Relaxed surfaces of LaZn10Al (I41/amd)

Miller indices refer to the conventional cell with roughly a = 10.6 Å, c = 6.8 Å. A slab's termination, or an adsorbate's site, needn't be the most stable one. Unless it was free, the lattice is the bulk crystal's, which may come from another functional.

A (301) slab (8 Al, 8 La and 80 Zn atoms), relaxed in r2SCAN with the first 39 atoms held:
96
Lattice="10.5111 0 0 5.2556 11.6036 0 0 0 28.5254" pbc="T T F"
Zn 5.721 1.688 11.911
Zn 10.045 1.688 11.911
Zn 3.923 3.618 11.919
Zn 11.844 3.618 11.919
La 13.139 10.835 12.115
Zn 6.588 4.489 12.361
Zn 9.178 4.489 12.361
Zn 2.628 5.802 12.506
Zn 6.588 7.115 12.65
Zn 9.178 7.115 12.65
La 2.628 0.769 12.896
Zn 3.923 7.985 13.092
Zn 11.844 7.985 13.092
Zn 5.721 9.915 13.1
Zn 10.045 9.915 13.1
Al 7.883 2.306 13.677
Zn 4.79 5.633 13.915
Zn 10.977 5.633 13.915
Zn 5.256 3.074 14.067
Zn 10.511 3.074 14.067
Zn 7.883 8.876 14.067
Zn 5.721 0.515 14.22
Zn 10.045 0.515 14.22
Al 2.628 3.843 14.458
Zn 5.721 7.837 15.035
Zn 10.045 7.837 15.035
Zn 11.844 9.767 15.043
Zn 14.434 9.767 15.043
La 7.883 5.38 15.239
Zn 6.588 10.638 15.485
Zn 9.178 10.638 15.485
Zn 7.883 0.347 15.629
Zn 1.333 1.66 15.774
Zn 3.923 1.66 15.774
La 13.139 6.917 16.02
Zn 6.588 2.531 16.216
Zn 9.178 2.531 16.216
Zn 4.79 4.461 16.224
Zn 10.977 4.461 16.224
Zn 13.139 8.015 7.981
Zn 4.862 7.311 8.719
Zn 10.905 7.311 8.719
Zn 6.635 9.169 8.852
Zn 9.132 9.169 8.852
La 2.628 4.831 9.088
Zn 11.835 9.945 9.077
Zn 14.443 9.945 9.077
Zn 6.593 1.033 9.548
Zn 9.174 1.033 9.548
Zn 7.883 11.354 9.457
Zn 1.34 1.883 9.836
Zn 3.915 1.883 9.836
La 7.883 6.294 9.832
Zn 5.621 3.7 9.887
Zn 10.145 3.7 9.887
Al 13.139 7.759 10.649
Zn 5.67 11.124 10.633
Zn 10.097 11.124 10.633
Zn 7.883 2.909 10.712
Zn 4.833 5.989 10.997
Zn 10.934 5.989 10.997
Zn 5.228 8.588 10.976
Zn 10.539 8.588 10.976
Al 7.883 9.314 11.381
Al 7.883 8.397 16.798
Zn 5.733 0.142 17.082
Zn 10.034 0.142 17.082
Zn 5.2 9.201 17.216
Zn 10.566 9.201 17.216
Zn 2.628 3.401 17.278
Zn 5.677 6.631 17.333
Zn 10.09 6.631 17.333
Al 13.139 9.942 18.006
Zn 4.815 2.386 18.125
Zn 10.951 2.386 18.125
Zn 6.595 4.267 18.108
Zn 9.171 4.267 18.108
La 7.883 11.412 18.32
Zn 7.883 6.466 18.654
Zn 3.893 5.094 18.83
Zn 11.874 5.094 18.83
Zn 3.971 7.774 19.087
Zn 11.795 7.774 19.087
La 7.883 1.432 19.246
Zn 6.564 8.59 19.41
Zn 9.203 8.59 19.41
Zn 4.889 10.549 19.512
Zn 10.877 10.549 19.512
Al 2.628 2.822 19.983
Zn 5.77 6.187 20.112
Zn 9.997 6.187 20.112
Zn 4.787 1.177 20.407
Zn 10.979 1.177 20.407
Zn 5.44 3.607 20.404
Zn 10.326 3.607 20.404
Al 7.883 4.523 20.522

A (411) slab (10 Al, 10 La and 100 Zn atoms), relaxed in r2SCAN with the first 44 atoms held:
120
Lattice="12.5718 0 0 1.2812 12.6737 0 0 0 27.378" pbc="T T F"
La 9.902 0.656 11.746
Zn 9.245 3.868 11.705
Zn 12.808 8.117 11.745
Zn 6.743 10.221 11.739
Zn 11.452 5.85 11.755
Zn 6.286 0 12.045
Zn 7.11 2.453 12.35
Zn 1.045 4.557 12.344
Zn 2.401 6.824 12.335
La 3.951 12.018 12.343
Zn 4.608 8.805 12.384
Zn 5.166 6.236 12.602
Zn 0.289 1.71 12.688
Zn 10.358 8.062 12.723
Al 9.291 10.706 12.941
Zn 5.035 3.713 13.24
Zn 11.321 3.713 13.24
Zn 7.331 4.943 13.192
Zn 11.961 10.05 13.24
Zn 2.738 2.483 13.289
Al 2.059 9.394 13.539
Zn 9.781 5.717 13.792
Zn 13.564 12.038 13.757
Zn 4.904 1.19 13.878
Zn 7.668 0.603 14.146
Zn 9.024 2.87 14.137
Zn 2.959 4.974 14.131
La 7.399 8.082 14.137
Zn 6.743 11.295 14.096
Zn 3.784 7.427 14.436
Zn 11.189 1.577 14.726
La 12.739 6.771 14.735
Zn 4.608 9.879 14.741
Zn 11.115 11.984 14.735
Zn 0.824 3.558 14.776
Zn 1.382 0.989 14.994
Zn 6.574 2.815 15.114
Zn 10.358 9.136 15.08
Al 5.508 5.459 15.332
Zn 8.178 4.803 15.631
Zn 2.532 11.14 15.631
Zn 8.818 11.14 15.631
Zn 4.829 12.37 15.583
Zn 12.808 9.91 15.68
Zn 11.346 3.749 8.065
Zn 3.979 5.829 8.06
Zn 7.93 12.219 8.146
Al 3.031 8.283 8.299
Zn 0.943 2.642 8.428
Zn 5.772 7.613 8.402
Zn 9.065 0.083 8.524
Zn 11.221 1.308 8.482
Zn 5.058 1.575 8.552
Zn 3.4 3.449 8.674
Al 8.28 7.252 8.916
Zn 7.297 9.756 8.958
Zn 12.56 11.552 8.992
Zn 2.725 0.76 9.188
Zn 13.143 9.093 9.159
Zn 9.291 2.805 9.267
Zn 2.599 10.998 9.265
Zn 9.984 5.327 9.429
La 1.06 5.819 9.403
Zn 4.805 9.696 9.72
Zn 10.91 7.688 9.793
Zn 6.022 11.958 9.796
Zn 7.211 1.426 9.893
La 6.439 4.56 9.877
Zn 0.349 0.573 10.219
Zn 8.984 11.405 10.3
Zn 4.124 6.943 10.398
Al 11.77 3.232 10.651
Zn 11.155 10.145 10.689
Zn 1.898 2.62 10.843
Zn 2.55 8.946 10.885
Zn 8.836 8.926 10.902
Zn 6.527 7.711 10.961
Al 4.571 1.992 11.148
Zn 3.492 4.587 11.281
Zn 13.559 10.952 11.4
Zn 8.691 6.392 11.484
Al 10.889 4.175 15.933
Zn 5.966 0.48 16.203
Zn 9.778 6.794 16.167
Zn 2.405 8.651 16.279
La 3.59 2.832 16.445
Zn 2.977 6.062 16.538
Zn 5.101 8.017 16.599
Zn 6.474 10.344 16.563
Zn 13 12.426 16.564
Zn 12.6 2.169 16.778
La 8.994 1.573 17.11
Zn 7.277 6.729 17.094
Zn 8.655 9.025 17.09
Zn 10.871 10.929 17.133
Zn 0.819 4.645 17.263
Zn 6.716 3.89 17.526
Zn 11.396 8.419 17.531
Zn 4.057 10.321 17.716
Al 1.701 0.205 17.889
Zn 11.399 5.982 18.058
Zn 1.071 7.163 18.052
Zn 9.208 4.664 18.159
Zn 5.668 12.259 18.177
Zn 5 6.037 18.357
Al 8.384 11.689 18.392
Zn 6.051 1.517 18.637
Zn 11.305 3.391 18.668
Zn 3.367 7.98 18.698
La 1.058 10.279 18.819
Zn 2.825 4.787 18.871
Zn 1.221 2.661 19.004
Zn 9.214 7.205 18.959
Zn 11.79 0.866 19.065
Zn 3.564 1.764 19.361
La 6.514 8.933 19.374
Zn 9.893 9.686 19.35
Zn 5.195 3.791 19.513
Zn 7.207 5.633 19.503
Zn 11.012 11.98 19.463

A (112) slab (8 Al, 8 La and 80 Zn atoms), relaxed in r2SCAN with the first 36 atoms held:
96
Lattice="8.1935 0 0 0 14.865 0 0 0 27.4744" pbc="T T F"
Zn 7.456 4.961 11.341
Zn 3.359 9.904 11.341
Zn 3.045 1.245 12.019
Zn 7.142 13.62 12.019
Zn 0.924 3.13 12.111
Zn 5.021 11.735 12.111
Zn 6.133 6.846 12.627
Zn 2.036 8.019 12.627
Zn 3.371 3.716 12.708
Zn 7.468 11.149 12.708
Zn 0.609 0.586 12.789
Zn 4.706 14.279 12.789
Zn 5.818 4.302 13.306
Zn 1.722 10.563 13.306
Zn 3.697 6.188 13.398
Zn 7.794 8.677 13.398
Zn 7.479 2.471 14.076
Zn 3.383 12.394 14.076
Zn 2.645 0 14.273
Zn 6.742 0 14.273
Al 4.694 1.858 14.273
La 0.597 5.574 14.273
La 4.694 9.291 14.273
Al 0.597 13.007 14.273
Zn 1.908 2.471 14.469
Zn 6.005 12.394 14.469
Zn 5.69 6.188 15.147
Zn 1.594 8.677 15.147
Zn 3.569 4.302 15.239
Zn 7.666 10.563 15.239
Zn 0.585 0.586 15.756
Zn 6.017 3.716 15.837
Zn 1.92 11.149 15.837
Zn 4.682 14.279 15.756
Zn 3.255 6.846 15.918
Zn 7.351 8.019 15.918
Zn 2.213 2.342 7.827
Zn 6.31 12.523 7.827
Zn 5.633 0.181 8.087
Al 7.749 1.719 8.094
Zn 4.783 2.62 8.062
Zn 0.687 12.245 8.062
Al 3.652 13.146 8.094
Zn 1.536 14.684 8.087
La 3.428 5.558 8.204
La 7.525 9.307 8.204
Zn 6.484 4.378 8.78
Zn 2.387 10.487 8.78
Zn 0.291 6.174 8.852
Zn 4.388 8.691 8.852
Zn 0.68 3.725 9.449
Zn 4.777 11.14 9.449
Zn 3.553 0.63 9.487
Zn 6.071 6.855 9.527
Zn 1.974 8.01 9.527
Zn 7.65 14.235 9.487
Zn 3.135 3.137 10.203
Zn 7.231 11.728 10.203
Zn 1.081 1.226 10.295
Zn 5.177 13.639 10.295
Zn 4.854 4.942 10.922
Zn 0.757 9.923 10.922
La 6.153 1.899 11.141
Al 1.976 5.556 11.13
Zn 4.034 7.398 11.122
Zn 8.131 7.467 11.122
Al 6.073 9.309 11.13
La 2.057 12.966 11.141
Zn 6.359 1.255 16.458
Zn 0.26 3.09 16.503
Zn 4.357 11.775 16.503
Zn 2.262 13.61 16.458
Zn 1.945 4.943 17.069
Zn 6.041 9.921 17.069
Zn 1.193 7.407 17.346
Zn 5.29 7.458 17.346
La 3.252 1.903 17.377
La 7.349 12.962 17.377
Al 7.34 5.506 17.496
Al 3.244 9.359 17.496
Zn 4.658 4.936 17.765
Zn 0.561 9.929 17.765
Zn 0.043 1.178 18.45
Zn 4.139 13.687 18.45
Zn 6.311 3.086 18.485
Zn 2.214 11.779 18.485
Zn 5.795 0.588 18.905
Zn 1.698 14.277 18.905
Zn 3.26 6.996 18.956
Zn 7.357 7.869 18.956
Zn 0.627 3.54 19.058
Zn 4.724 11.325 19.058
Zn 2.861 4.548 19.47
Zn 0.881 6.075 19.543
Zn 4.978 8.79 19.543
Zn 6.958 10.317 19.47

A (111) slab (10 Al, 10 La and 100 Zn atoms), relaxed in r2SCAN with the first 54 atoms held:
120
Lattice="12.5718 0 0 -3.7835 11.9889 0 0 0 29.6609" pbc="T T F"
Zn 4.525 4.355 12.178
Zn 2.854 6.396 12.16
La 6.759 1.957 12.303
Al -1.419 7.952 12.303
Zn 9.717 0.549 12.427
Zn 8.384 11.559 12.446
Zn 3.143 2.304 12.935
Zn 8.605 6.789 12.876
Zn 1.251 8.298 12.935
Zn 2.098 10.742 12.894
Zn 0.405 5.855 12.975
Zn 6.47 9.808 12.994
Zn 9.14 4.059 13.442
Zn 6.691 5.038 13.423
La -0.473 2.651 13.567
Al 3.921 8.645 13.567
Zn 1.761 0.253 13.691
Zn -0.352 10.2 13.71
Zn 4.263 11.425 14.139
Zn 2.319 4.452 14.158
Zn -1.892 5.994 14.199
Zn 4.394 5.994 14.199
Zn 6.47 7.537 14.239
Zn 4.525 0.564 14.258
Zn 9.14 1.789 14.687
Zn 7.028 11.736 14.706
Al 4.867 3.344 14.83
La 9.261 9.338 14.83
Zn 2.098 6.951 14.974
Zn -0.352 7.93 14.955
Zn 2.319 2.181 15.403
Zn 8.384 6.134 15.422
Zn 6.691 1.247 15.503
Zn 7.537 3.691 15.462
Zn 0.184 5.2 15.521
Zn 5.645 9.685 15.462
Zn 0.405 0.43 15.951
Zn -0.929 11.44 15.97
Al 10.207 4.037 16.094
La 2.029 10.032 16.094
Zn 5.934 5.593 16.237
Zn 4.263 7.634 16.219
Zn 4.394 1.387 16.726
Zn 10.68 1.387 16.726
Zn -2.023 6.817 16.667
Zn 4.821 11.833 16.686
Zn 0.184 2.929 16.767
Zn 7.028 7.945 16.785
Zn 0.742 7.128 17.233
Zn -0.929 9.17 17.215
La 2.975 4.731 17.358
Al 7.369 10.725 17.358
Zn 8.384 2.343 17.501
Zn 5.934 3.322 17.483
Zn -0.38 3.892 7.989
Zn 0.314 1.51 8.428
Zn 10.304 2.252 8.464
La -0.561 11.919 8.704
Zn 1.892 3.529 8.971
Zn 6.013 1.555 9.163
Zn 10.123 4.752 9.158
Zn 8.232 8.917 9.214
Zn 8.033 3.091 9.265
Zn -3.412 11.219 9.539
Zn -1.801 9.05 9.593
Zn 5.819 4.181 9.849
Zn 3.533 5.25 9.837
La 0.432 6.533 9.834
Al 8.632 0.63 9.885
Zn 9.432 6.959 10.238
Zn 2.332 11.242 10.174
Zn 6.643 10.556 10.268
Zn 3.869 2.493 10.358
Zn 11.332 1.015 10.506
Zn -0.411 3.435 10.555
Zn 0.388 9.631 10.769
Zn 2.807 8.68 10.877
Al 1.439 1.38 11.019
Zn 8.044 4.918 11.041
La 5.804 7.3 11.033
Zn 9.69 2.844 11.273
Zn 4.417 10.555 11.511
Zn 1.81 4.072 11.583
Zn 4.017 0.179 11.695
Zn 10.752 5.236 11.726
Zn 8.644 9.067 11.745
Zn -1.896 10.66 11.66
Zn 4.85 9.529 17.92
Zn 9.204 8.647 18.006
Zn -2.467 11.092 17.97
Zn 6.468 0.603 18.059
Zn 2.133 1.564 18.131
Zn -0.723 5.099 18.134
Zn 5.351 6.791 18.446
Zn 2.927 7.773 18.475
La 8.348 5.419 18.614
Zn 10.612 2.948 18.795
Al 0.196 11.514 18.766
Zn 12.23 0.928 18.923
Zn 2.757 10.284 19.133
Zn 0.617 8.821 19.169
Zn 4.421 2.139 19.345
Zn 0.622 3.336 19.341
Zn 6.848 8.843 19.341
Zn -1.439 7.194 19.414
La 9.247 0.034 19.831
Zn 7.097 2.576 19.8
Al 1.138 6.132 19.826
Zn 5.467 4.516 19.925
Zn 8.548 10.597 19.971
Zn -1.628 9.765 20.178
Zn 2.902 3.974 20.323
Zn 8.921 7.975 20.538
Zn 3.779 6.36 20.564
Zn 5.98 0.518 20.674
Zn 4.667 8.812 20.683
Al 6.427 6.78 20.89
Zn 2.119 8.206 21.237
Zn 0.695 10.407 21.207
Zn 3.152 10.476 21.722
